Relaxed crystal structures

LiPmSb2 (P4/nmm), relaxed in r2SCAN+rVV10:
{"group": "P4/nmm", "origin": 2, "cell": {"a": 4.277, "c": 10.969}, "sites": [["Li", "2a", 0.75, 0.25, 0], ["Pm", "2c", 0.25, 0.25, 0.2668], ["Sb", "2b", 0.75, 0.25, 0.5], ["Sb", "2c", 0.25, 0.25, 0.8369]]}

SmAuSb2 (P4/nmm), relaxed in r2SCAN+rVV10:
{"group": "P4/nmm", "origin": 2, "cell": {"a": 4.365, "c": 10.275}, "sites": [["Sm", "2c", 0.25, 0.25, 0.2568], ["Au", "2a", 0.75, 0.25, 0], ["Sb", "2b", 0.75, 0.25, 0.5], ["Sb", "2c", 0.25, 0.25, 0.8219]]}

SmNiSb2 (P4/nmm), relaxed in r2SCAN+rVV10:
{"group": "P4/nmm", "origin": 2, "cell": {"a": 4.344, "c": 9.582}, "sites": [["Sm", "2c", 0.25, 0.25, 0.2411], ["Ni", "2a", 0.75, 0.25, 0], ["Sb", "2b", 0.75, 0.25, 0.5], ["Sb", "2c", 0.25, 0.25, 0.8661]]}

CeAuSb2 (P4/nmm), relaxed in r2SCAN+rVV10:
{"group": "P4/nmm", "origin": 2, "cell": {"a": 4.412, "c": 10.245}, "sites": [["Ce", "2c", 0.25, 0.25, 0.2547], ["Au", "2a", 0.75, 0.25, 0], ["Sb", "2b", 0.75, 0.25, 0.5], ["Sb", "2c", 0.25, 0.25, 0.8226]]}
